Relaxed structures from a DFT study of one Ir atom on free-standing pristine monolayer GaSe

They can include metastable forms and reference structures, such as a clean host or a free molecule. Learned potentials proposed many of the starting structures, and made any amorphous part.

A slab (Ga32IrSe32, net moment 3 μB), relaxed in r2SCAN+rVV10:
65
Lattice="15.0029 0 0 -7.5014 12.9929 0 0 0 19" pbc="T T F"
Se 1.988 0.984 6.721
Se 12.984 0.984 6.721
Se -0.015 4.47 6.726
Se 7.486 4.311 7.02
Se 5.611 7.536 6.991
Se 9.361 7.536 6.991
Se -3.768 10.808 7.04
Se -0.015 10.816 6.99
Se 3.737 10.808 7.04
Se 7.486 10.793 7.039
Se 5.597 1.078 7.078
Se 9.375 1.078 7.078
Se 3.703 4.302 7.105
Se 11.269 4.302 7.105
Se -1.889 7.545 7.091
Se 1.858 7.545 7.091
Ga -0.015 2.142 7.36
Ga 3.663 2.109 8.208
Ga 11.309 2.109 8.208
Ga 7.486 2.168 8.209
Ga -1.816 5.355 8.22
Ga 1.785 5.355 8.22
Ga 5.62 5.394 8.201
Ga 9.353 5.394 8.2
Ga -3.8 8.634 8.181
Ga 3.769 8.634 8.181
Ga 7.486 8.601 8.169
Ga -0.015 8.682 8.204
Ga -5.652 11.934 8.156
Ga -1.875 11.88 8.191
Ga 1.844 11.88 8.191
Ga 5.621 11.934 8.156
Ga -0.015 2.278 9.713
Ga 7.486 2.163 10.625
Ga 5.604 5.381 10.63
Ga 9.368 5.381 10.63
Ga 7.486 8.595 10.599
Ga -3.808 8.657 10.593
Ga -0.015 8.699 10.628
Ga 3.778 8.657 10.593
Ga -1.877 11.888 10.62
Ga 1.846 11.888 10.62
Ga -5.653 11.952 10.621
Ga 5.622 11.952 10.621
Ga 3.61 2.08 10.679
Ga 11.362 2.08 10.679
Ga -1.791 5.382 10.702
Ga 1.76 5.382 10.702
Se 5.602 1.073 11.744
Se 9.37 1.073 11.744
Se 3.696 4.294 11.741
Se 11.276 4.294 11.741
Se -1.928 7.623 11.726
Se 1.897 7.623 11.726
Se -3.777 10.814 11.732
Se 3.747 10.813 11.732
Se 7.486 10.784 11.697
Se 7.486 4.314 11.797
Se 5.612 7.547 11.785
Se 9.361 7.547 11.785
Se -0.015 10.837 11.817
Ir -0.016 2.402 11.913
Se 1.934 0.925 12.043
Se 13.038 0.925 12.043
Se -0.015 4.775 12.279

A slab (Ga32IrSe32, net moment 3 μB), relaxed in r2SCAN+rVV10:
65
Lattice="15.0029 0 0 -7.5014 12.9929 0 0 0 19" pbc="T T F"
Se 13.13 1.223 6.813
Se 7.643 10.745 6.761
Se 3.629 10.753 6.812
Se 3.768 4.32 7.038
Se -1.884 7.583 7.048
Se 1.874 1.084 7.116
Se 5.65 1.084 7.071
Se -0.005 4.328 7.106
Se 7.511 4.308 7.071
Se 1.875 7.583 7.107
Se 5.624 7.579 7.116
Se 9.366 7.574 7.116
Se -3.752 10.837 7.116
Se 9.419 1.057 7.195
Se 11.25 4.304 7.157
Se 0.022 10.841 7.157
Ga 5.657 11.891 7.444
Ga -0.039 2.139 8.232
Ga 3.781 2.173 8.236
Ga 1.905 5.395 8.216
Ga 5.634 5.383 8.236
Ga -3.739 8.654 8.248
Ga 3.753 8.708 8.233
Ga 7.492 8.722 8.229
Ga -5.683 11.887 8.228
Ga 11.33 2.123 8.311
Ga 7.504 2.163 8.276
Ga -1.876 5.444 8.255
Ga 9.353 5.402 8.263
Ga -0.027 8.646 8.255
Ga -1.879 11.935 8.263
Ga 1.95 11.863 8.31
Ga 5.568 11.94 9.802
Ga 1.901 5.397 10.627
Ga -0.039 2.187 10.699
Ga 3.779 2.169 10.666
Ga 7.525 2.151 10.706
Ga 5.636 5.387 10.666
Ga 9.343 5.427 10.678
Ga -1.884 5.458 10.681
Ga -0.043 8.646 10.681
Ga -3.758 8.665 10.675
Ga 3.711 8.683 10.699
Ga 7.464 8.785 10.698
Ga -5.752 11.881 10.697
Ga -1.905 11.93 10.678
Ga 11.386 2.123 10.787
Ga 1.979 11.814 10.787
Se 1.871 1.09 11.769
Se 9.426 1.053 11.823
Se 3.754 4.328 11.83
Se 0.025 4.384 11.78
Se 11.23 4.372 11.809
Se 1.842 7.528 11.78
Se 5.617 7.578 11.769
Se 9.338 7.608 11.793
Se -3.797 10.845 11.793
Se -0.047 10.825 11.809
Se 5.632 1.086 11.857
Se 7.5 4.323 11.857
Se -1.905 7.596 11.873
Se 7.509 10.823 12.048
Ir 5.341 12.073 11.992
Se 13.25 1.438 12.238
Se 3.502 10.542 12.239

A slab (Ga32IrSe32, net moment 1 μB), relaxed in r2SCAN+rVV10:
65
Lattice="15.0029 0 0 -7.5014 12.9929 0 0 0 19" pbc="T T F"
Se 1.886 1.09 6.311
Se 5.628 1.084 6.348
Se 9.372 1.084 6.348
Se 13.114 1.09 6.312
Se 3.752 4.335 6.347
Se 7.5 4.331 6.349
Se 11.248 4.334 6.347
Se -0.002 4.353 6.306
Se -1.877 7.579 6.335
Se 1.874 7.579 6.335
Se 5.624 7.576 6.348
Se 9.376 7.576 6.347
Se -3.734 10.817 6.306
Se -0.001 10.829 6.335
Se 3.73 10.817 6.306
Se 7.5 10.815 6.311
Ga -0.001 2.179 7.441
Ga -5.617 11.905 7.442
Ga 5.613 11.904 7.442
Ga 3.747 2.165 7.51
Ga 7.5 2.167 7.509
Ga 11.253 2.165 7.51
Ga -1.874 5.415 7.49
Ga 1.871 5.415 7.491
Ga 5.626 5.414 7.509
Ga 9.374 5.414 7.508
Ga -3.75 8.664 7.49
Ga -0.002 8.663 7.491
Ga 3.746 8.665 7.491
Ga 7.5 8.667 7.509
Ga -1.877 11.907 7.491
Ga 1.874 11.907 7.491
Ga -0.002 2.187 9.873
Ga 7.5 2.168 9.939
Ga -1.877 5.414 9.923
Ga 1.873 5.413 9.923
Ga 5.626 5.412 9.94
Ga 9.374 5.412 9.939
Ga -3.752 8.663 9.923
Ga -0.001 8.662 9.923
Ga 3.749 8.663 9.924
Ga -5.61 11.9 9.874
Ga -1.877 11.91 9.924
Ga 1.875 11.91 9.924
Ga 5.606 11.899 9.874
Ga 3.751 2.166 9.961
Ga 11.25 2.166 9.961
Ga 7.5 8.66 9.96
Se 1.774 1.025 11.12
Se 13.227 1.025 11.12
Se 5.628 1.077 11.097
Se 9.373 1.077 11.096
Se -0.002 4.325 11.078
Se 3.745 4.337 11.097
Se 7.5 4.331 11.102
Se 11.254 4.337 11.097
Se -1.878 7.579 11.08
Se 1.874 7.579 11.081
Se 5.618 7.58 11.096
Se 9.382 7.58 11.096
Se -3.758 10.831 11.078
Se -0.002 10.828 11.081
Se 3.754 10.831 11.079
Se 7.5 10.942 11.12
Ir -0.001 0.001 12.694

A slab (Ga32IrSe32, net moment 3 μB), relaxed in r2SCAN+rVV10:
65
Lattice="15.0029 0 0 -7.5014 12.9929 0 0 0 19" pbc="T T F"
Se 1.998 1.022 6.808
Se 13.002 1.022 6.809
Se -0.002 4.502 6.761
Se 7.5 4.36 7.036
Se -0.002 10.825 7.045
Se 5.62 1.087 7.103
Se 9.38 1.087 7.104
Se 3.75 4.337 7.113
Se 11.25 4.336 7.114
Se -1.886 7.58 7.115
Se 1.883 7.58 7.114
Se 5.638 7.607 7.069
Se 9.362 7.607 7.069
Se -3.776 10.847 7.155
Se 3.773 10.847 7.155
Se 7.5 10.885 7.194
Ga -0.001 2.208 7.44
Ga 3.707 2.152 8.229
Ga 7.5 2.209 8.213
Ga 11.293 2.152 8.23
Ga -1.83 5.383 8.227
Ga 1.827 5.384 8.227
Ga 5.647 5.444 8.233
Ga 9.353 5.444 8.233
Ga -0.002 8.683 8.246
Ga -3.773 8.655 8.262
Ga 3.77 8.655 8.261
Ga 7.5 8.674 8.274
Ga -1.85 11.903 8.252
Ga 1.847 11.902 8.253
Ga -5.625 12.007 8.308
Ga 5.622 12.007 8.309
Ga 0 2.1 9.798
Ga 7.5 2.205 10.624
Ga 3.75 2.128 10.696
Ga 11.25 2.127 10.697
Ga -1.789 5.326 10.696
Ga 1.786 5.326 10.696
Ga 5.642 5.444 10.663
Ga 9.358 5.444 10.663
Ga -3.756 8.634 10.676
Ga 3.753 8.635 10.676
Ga -0.002 8.661 10.674
Ga 7.5 8.698 10.704
Ga -1.842 11.888 10.678
Ga 1.839 11.888 10.679
Ga -5.597 12.057 10.785
Ga 5.593 12.057 10.786
Se 5.685 1.087 11.776
Se 9.315 1.087 11.777
Se 3.755 4.331 11.766
Se 7.5 4.344 11.827
Se 11.245 4.331 11.767
Se -1.87 7.538 11.791
Se 1.867 7.538 11.791
Se -3.727 10.796 11.807
Se 3.724 10.796 11.807
Se 7.5 10.894 11.821
Se 5.631 7.59 11.854
Se 9.369 7.591 11.854
Se -0.002 10.8 11.871
Ir -0.002 1.841 11.988
Se -0.002 4.345 12.045
Se 2.245 1.02 12.236
Se 12.754 1.019 12.239

A slab (Ga32IrSe32, net moment 3 μB), relaxed in r2SCAN+rVV10:
65
Lattice="15.0029 0 0 -7.5014 12.9929 0 0 0 19" pbc="T T F"
Se 5.64 1.075 6.127
Se 13.11 1.075 6.126
Se -0.002 4.349 6.128
Se 3.751 4.349 6.128
Se -3.738 10.819 6.129
Se 7.486 10.819 6.128
Se 1.874 1.084 6.202
Se 9.375 1.082 6.152
Se 7.5 4.331 6.158
Se 11.253 4.331 6.159
Se -1.877 7.58 6.156
Se 1.874 7.577 6.168
Se 5.624 7.58 6.152
Se 9.376 7.582 6.16
Se -0.005 10.829 6.168
Se 3.751 10.828 6.166
Ga -0.041 2.188 7.282
Ga 3.788 2.188 7.281
Ga 7.501 2.162 7.313
Ga 11.25 2.162 7.312
Ga -1.873 5.416 7.315
Ga 1.874 5.403 7.315
Ga 5.622 5.417 7.313
Ga 9.376 5.414 7.314
Ga -3.749 8.665 7.316
Ga -0.004 8.661 7.319
Ga 3.752 8.66 7.318
Ga 7.496 8.664 7.313
Ga -5.628 11.867 7.284
Ga -1.886 11.916 7.315
Ga 1.874 11.914 7.317
Ga 5.633 11.916 7.313
Ga -0.109 2.226 9.71
Ga 3.857 2.228 9.709
Ga 7.5 2.157 9.747
Ga 11.25 2.156 9.747
Ga 5.617 5.419 9.748
Ga 9.376 5.415 9.742
Ga -0.004 8.661 9.748
Ga 3.752 8.66 9.747
Ga 7.492 8.667 9.748
Ga -5.629 11.789 9.711
Ga 1.873 11.913 9.747
Ga -1.868 5.417 9.75
Ga 1.875 5.397 9.755
Ga -3.746 8.668 9.751
Ga -1.891 11.92 9.755
Ga 5.637 11.918 9.752
Se 1.875 1.084 10.645
Se 5.631 1.086 10.933
Se 9.375 1.083 10.906
Se 13.12 1.084 10.932
Se -0.004 4.333 10.935
Se 3.755 4.335 10.933
Se 7.5 4.331 10.894
Se 11.252 4.33 10.895
Se -1.877 7.579 10.908
Se 1.874 7.574 10.899
Se 5.625 7.579 10.907
Se 9.375 7.581 10.896
Se -3.752 10.824 10.935
Se -0.006 10.83 10.899
Se 3.753 10.83 10.898
Se 7.497 10.822 10.933
Ir 1.868 1.08 12.874

A slab (Ga32IrSe32, net moment 3 μB), relaxed in r2SCAN+rVV10:
65
Lattice="15.0029 0 0 -7.5014 12.9929 0 0 0 19" pbc="T T F"
Se 13.026 1.143 6.711
Se -0.038 4.515 6.824
Se 3.566 10.764 6.813
Se 1.817 1.109 7.048
Se 9.29 1.089 7.006
Se 11.202 4.402 7.006
Se 1.829 7.603 7.021
Se 7.445 10.863 7.042
Se 3.748 4.291 7.123
Se 7.48 4.342 7.053
Se 5.658 7.599 7.122
Se -1.979 7.703 7.089
Se -0.161 10.853 7.089
Se 5.536 1.078 7.189
Se 9.335 7.658 7.189
Se -4.068 11.008 7.667
Ga 5.421 11.956 7.849
Ga -0.14 2.311 7.859
Ga 11.236 2.175 8.04
Ga 1.84 5.431 8.146
Ga -1.893 5.476 8.128
Ga 3.716 8.684 8.142
Ga 1.812 11.891 8.124
Ga 7.461 2.187 8.233
Ga 5.625 5.413 8.247
Ga 9.337 5.437 8.233
Ga -0.043 8.685 8.22
Ga 3.631 2.139 8.342
Ga 7.463 8.778 8.34
Ga -3.816 8.701 8.398
Ga -1.944 11.946 8.398
Ga -6.173 12.22 8.637
Ga -0.112 2.199 10.287
Ga 5.542 11.992 10.274
Ga 11.324 2.123 10.473
Ga -1.795 5.342 10.563
Ga 1.917 5.38 10.576
Ga 3.801 8.645 10.573
Ga 1.981 11.874 10.56
Ga 7.548 2.163 10.658
Ga 5.676 5.385 10.67
Ga 9.401 5.374 10.658
Ga 0.055 8.63 10.653
Ir -7.217 12.826 10.738
Ga 3.724 2.069 10.805
Ga -3.662 8.488 10.794
Ga 7.572 8.735 10.804
Ga -1.68 11.92 10.794
Ga -5.31 11.73 11.627
Se 9.479 1.057 11.7
Se 0.072 4.19 11.674
Se 11.324 4.254 11.702
Se 3.913 10.836 11.669
Se 13.148 1.069 11.774
Se 3.77 4.332 11.794
Se 7.546 4.305 11.847
Se 1.942 7.542 11.754
Se 5.635 7.563 11.791
Se 5.728 1.098 11.903
Se -1.738 7.428 11.855
Se 9.413 7.484 11.903
Se 0.201 10.784 11.853
Se -3.35 10.597 12.088
Se 2.054 1.088 12.288
Se 7.589 10.671 12.289

A slab (Ga32IrSe32, net moment 3 μB), relaxed in r2SCAN+rVV10:
65
Lattice="15.0029 0 0 -7.5014 12.9929 0 0 0 19" pbc="T T F"
Se 12.983 1.188 6.706
Se 7.521 10.653 6.708
Se 1.89 1.092 6.969
Se 5.604 1.086 7.141
Se 3.741 4.312 7.141
Se 7.483 4.322 7.09
Se -1.867 7.585 7.097
Se 1.885 7.599 7.113
Se 0.021 10.827 7.112
Se 9.356 1.101 7.155
Se -0.012 4.337 7.21
Se 11.228 4.326 7.167
Se 5.631 7.555 7.155
Se 9.359 7.563 7.167
Se -3.752 10.815 7.209
Se 3.862 10.893 7.282
Ga 5.929 12.087 7.998
Ga -0.156 2.061 8.063
Ga -5.794 11.83 8.066
Ga 3.684 2.128 8.282
Ga 11.313 2.113 8.259
Ga 7.476 2.185 8.289
Ga -1.916 5.446 8.294
Ga 1.903 5.439 8.294
Ga 5.629 5.384 8.289
Ga 9.334 5.39 8.293
Ga -3.744 8.613 8.294
Ga 0.003 8.665 8.281
Ga 3.772 8.656 8.296
Ga 7.485 8.743 8.259
Ga -1.84 11.923 8.294
Ga 1.88 11.933 8.295
Ir 0.106 0.064 9.494
Ga 3.686 2.13 10.731
Ga 11.316 2.113 10.743
Ga 7.477 2.185 10.715
Ga -1.914 5.445 10.71
Ga 1.904 5.44 10.712
Ga 5.63 5.385 10.715
Ga 9.334 5.391 10.711
Ga -3.744 8.615 10.71
Ga 0.004 8.665 10.722
Ga 3.773 8.658 10.706
Ga 7.486 8.745 10.743
Ga -1.84 11.923 10.712
Ga 1.881 11.934 10.706
Ga -0.145 2.054 10.944
Ga -5.795 11.843 10.942
Ga 5.934 12.09 10.997
Se 3.865 10.895 11.715
Se 9.359 1.101 11.847
Se -0.011 4.335 11.793
Se 11.229 4.326 11.836
Se 5.632 7.557 11.848
Se 9.359 7.564 11.836
Se -3.754 10.817 11.794
Se 5.608 1.086 11.867
Se 3.743 4.316 11.867
Se 7.484 4.322 11.914
Se -1.867 7.585 11.907
Se 1.886 7.601 11.891
Se 0.023 10.827 11.891
Se 1.897 1.096 12.053
Se 12.986 1.187 12.294
Se 7.521 10.656 12.293

A slab (Ga32IrSe32, net moment 3 μB), relaxed in r2SCAN+rVV10:
65
Lattice="15.0029 0 0 -7.5014 12.9929 0 0 0 19" pbc="T T F"
Se 1.865 1.076 6.335
Se -0.011 4.52 6.83
Se -3.596 10.725 6.829
Se 13.119 1.125 6.947
Se 7.476 4.318 6.948
Se 7.531 10.799 6.948
Se 9.369 1.075 7.024
Se 11.216 4.311 6.995
Se -1.885 7.576 7.001
Se 1.899 7.631 6.964
Se 5.613 7.577 7.025
Se 9.34 7.56 6.996
Se 0.054 10.824 6.966
Se 5.566 1.07 7.074
Se 3.708 4.288 7.073
Se 3.968 10.954 7.393
Ga 0.08 2.318 7.72
Ga -5.457 11.904 7.72
Ga 3.497 2.022 7.984
Ga 7.485 2.181 8.15
Ga -1.913 5.406 8.128
Ga 9.336 5.392 8.145
Ga 1.843 5.482 8.135
Ga -3.777 8.636 8.128
Ga 0.013 8.67 8.14
Ga -1.836 11.85 8.134
Ga 11.267 2.146 8.174
Ga 5.629 5.393 8.15
Ga 3.751 8.708 8.157
Ga 7.491 8.686 8.175
Ga 1.915 11.89 8.156
Ga 6.745 12.557 8.546
Ir 1.517 0.877 9.045
Ga 11.259 2.146 10.606
Ga 7.433 2.173 10.567
Ga -1.895 5.356 10.556
Ga 1.802 5.403 10.557
Ga 5.596 5.352 10.567
Ga 9.324 5.384 10.578
Ga 3.723 8.607 10.594
Ga -3.811 8.676 10.557
Ga -0.012 8.655 10.575
Ga 7.487 8.679 10.607
Ga -1.924 11.853 10.555
Ga 1.814 11.916 10.593
Ga 3.26 1.884 10.74
Ga 5.679 11.942 10.679
Ga 0.252 1.925 10.934
Ga -5.709 12.249 10.934
Se 5.484 1.066 11.576
Se 3.664 4.219 11.578
Se 9.323 1.087 11.732
Se -0.024 4.282 11.715
Se 11.216 4.326 11.729
Se 5.601 7.531 11.732
Se -1.911 7.56 11.674
Se 9.354 7.552 11.729
Se -3.807 10.833 11.716
Se 3.749 10.827 11.66
Se 7.456 4.306 11.769
Se 1.838 7.556 11.756
Se -0.04 10.809 11.753
Se 13.1 1.101 11.863
Se 7.503 10.796 11.863
Se 1.889 1.09 12.665

A slab (Ga32IrSe32, net moment 3 μB), relaxed in r2SCAN+rVV10:
65
Lattice="15.0029 0 0 -7.5014 12.9929 0 0 0 19" pbc="T T F"
Se 1.872 1.083 6.871
Se 5.636 1.08 7.11
Se 9.375 1.086 7.13
Se 13.114 1.08 7.11
Se -0.004 4.343 7.109
Se 3.753 4.343 7.109
Se 7.502 4.332 7.124
Se 11.25 4.332 7.125
Se -1.879 7.579 7.13
Se 1.874 7.575 7.134
Se 5.627 7.578 7.13
Se 9.376 7.579 7.125
Se -3.742 10.82 7.109
Se -0.005 10.831 7.135
Se 3.755 10.831 7.134
Se 7.493 10.82 7.109
Ga -0.003 2.167 8.216
Ga 3.749 2.166 8.214
Ga -5.626 11.909 8.217
Ga 7.497 2.168 8.285
Ga 11.253 2.168 8.285
Ga -1.877 5.411 8.285
Ga 1.875 5.399 8.285
Ga 5.626 5.411 8.284
Ga 9.376 5.414 8.283
Ga -3.755 8.664 8.284
Ga -0.002 8.661 8.285
Ga 3.75 8.662 8.285
Ga 7.503 8.664 8.284
Ga -1.89 11.919 8.286
Ga 1.875 11.912 8.286
Ga 5.64 11.919 8.285
Ir 1.875 1.083 9.5
Ga 7.498 2.168 10.715
Ga 11.253 2.168 10.715
Ga -1.877 5.411 10.715
Ga 1.875 5.398 10.714
Ga 5.626 5.411 10.714
Ga 9.376 5.414 10.715
Ga -3.755 8.664 10.715
Ga -0.002 8.661 10.714
Ga 3.75 8.662 10.714
Ga 7.503 8.663 10.714
Ga -1.89 11.918 10.715
Ga 1.875 11.912 10.715
Ga 5.639 11.918 10.714
Ga -0.003 2.166 10.784
Ga 3.75 2.165 10.784
Ga -5.628 11.909 10.785
Se 5.637 1.08 11.89
Se 9.375 1.086 11.87
Se 13.114 1.079 11.89
Se -0.004 4.343 11.89
Se 3.753 4.342 11.889
Se 7.501 4.332 11.875
Se 11.25 4.332 11.875
Se -1.879 7.578 11.869
Se 1.875 7.574 11.866
Se 5.627 7.578 11.869
Se 9.376 7.579 11.874
Se -3.744 10.82 11.891
Se -0.006 10.83 11.865
Se 3.754 10.83 11.866
Se 7.491 10.819 11.891
Se 1.873 1.083 12.129

A slab (Ga32IrSe32, net moment 3 μB), relaxed in r2SCAN+rVV10:
65
Lattice="15.0029 0 0 -7.5014 12.9929 0 0 0 19" pbc="T T F"
Se 9.354 1.084 6.708
Se 13.103 1.054 6.685
Se 7.495 4.338 6.691
Se 11.247 4.334 6.706
Se -0.005 4.356 6.656
Se -1.883 7.585 6.698
Se 1.863 7.571 6.705
Se 5.607 7.576 6.708
Se 9.368 7.59 6.706
Se -3.741 10.826 6.655
Se -0.023 10.837 6.705
Se 3.727 10.825 6.742
Se 7.455 10.838 6.686
Se 1.863 1.087 6.786
Se 5.564 1.116 6.829
Se 3.74 4.278 6.829
Ga -0.06 2.204 7.825
Ga 11.249 2.157 7.837
Ga 7.484 8.68 7.838
Ga -5.631 11.856 7.823
Ga 7.502 2.193 7.885
Ga -1.87 5.419 7.852
Ga 1.847 5.415 7.884
Ga 5.641 5.418 7.884
Ga 9.366 5.418 7.858
Ga 3.729 8.646 7.877
Ga -3.753 8.68 7.851
Ga -0.009 8.667 7.862
Ga -1.899 11.901 7.885
Ga 1.841 11.916 7.878
Ga 5.602 11.908 7.904
Ga 3.684 2.138 8.068
Ga -0.055 2.198 10.249
Ga -5.632 11.865 10.248
Ga 7.551 2.199 10.306
Ga 11.274 2.174 10.27
Ga -1.856 5.42 10.285
Ga 1.854 5.409 10.314
Ga 9.38 5.427 10.29
Ga 5.671 5.457 10.305
Ga 3.716 8.63 10.305
Ga -3.744 8.692 10.285
Ga -0.01 8.667 10.296
Ga 7.512 8.695 10.271
Ga -1.899 11.91 10.314
Ga 1.82 11.913 10.306
Ga 5.528 11.864 10.342
Ga 3.748 2.174 10.536
Se 11.267 4.336 11.432
Se -1.888 7.583 11.442
Se 9.38 7.605 11.432
Ir 0.486 0.29 11.546
Se 5.74 1.079 11.478
Se 9.413 1.095 11.454
Se -0.016 4.318 11.474
Se 3.796 4.448 11.478
Se 7.527 4.357 11.478
Se 1.84 7.563 11.471
Se 5.646 7.622 11.453
Se -3.78 10.836 11.475
Se -0.041 10.821 11.471
Se 3.64 10.775 11.461
Se 12.974 0.968 11.638
Se 7.314 10.768 11.639
Se 2.343 1.365 12.345

A slab (Ga32IrSe32, net moment 3 μB), relaxed in r2SCAN+rVV10:
65
Lattice="15.0029 0 0 -7.5014 12.9929 0 0 0 19" pbc="T T F"
Se 1.859 1.124 6.684
Se 5.626 1.091 6.706
Se 9.386 1.091 6.707
Se 13.155 1.124 6.682
Se 7.506 4.338 6.693
Se 0.005 4.358 6.745
Se 3.758 4.356 6.708
Se 11.254 4.355 6.709
Se -1.88 7.599 6.706
Se 1.89 7.6 6.707
Se -3.731 10.824 6.657
Se 0.004 10.837 6.698
Se 3.74 10.825 6.657
Se 5.681 7.621 6.829
Se 9.332 7.62 6.828
Se 7.505 10.841 6.786
Ga 3.741 2.178 7.838
Ga 11.273 2.177 7.837
Ga -5.569 11.948 7.823
Ga 5.577 11.949 7.823
Ga 0.005 2.191 7.903
Ga 7.506 2.178 7.86
Ga -1.883 5.447 7.879
Ga 1.893 5.446 7.879
Ga 5.644 5.405 7.886
Ga 9.368 5.405 7.886
Ga -3.74 8.69 7.885
Ga 0.005 8.673 7.863
Ga 3.75 8.692 7.886
Ga -1.878 11.908 7.852
Ga 1.887 11.908 7.853
Ga 7.507 8.738 8.067
Ga -5.578 11.947 10.247
Ga 5.584 11.952 10.248
Ga 3.744 2.149 10.271
Ga 11.269 2.147 10.27
Ga 7.506 2.161 10.292
Ga 0.006 2.275 10.341
Ga 5.626 5.36 10.307
Ga 9.387 5.358 10.307
Ga -1.891 5.465 10.307
Ga 1.901 5.465 10.307
Ga -3.748 8.686 10.315
Ga 0.005 8.674 10.297
Ga 3.758 8.688 10.315
Ga -1.885 11.895 10.285
Ga 1.892 11.895 10.286
Ga 7.51 8.667 10.535
Se 5.618 1.073 11.433
Se 9.394 1.073 11.433
Se 0.004 10.843 11.443
Se 3.739 4.3 11.456
Se 7.506 4.302 11.479
Se 11.275 4.297 11.455
Se 0.005 4.456 11.46
Se 5.564 7.49 11.479
Se 9.451 7.487 11.479
Se -1.876 7.623 11.473
Se 1.886 7.624 11.472
Se -3.761 10.853 11.473
Se 3.768 10.855 11.474
Ir 7.506 12.437 11.546
Se 1.85 1.282 11.639
Se 13.164 1.281 11.64
Se 7.507 10.29 12.343
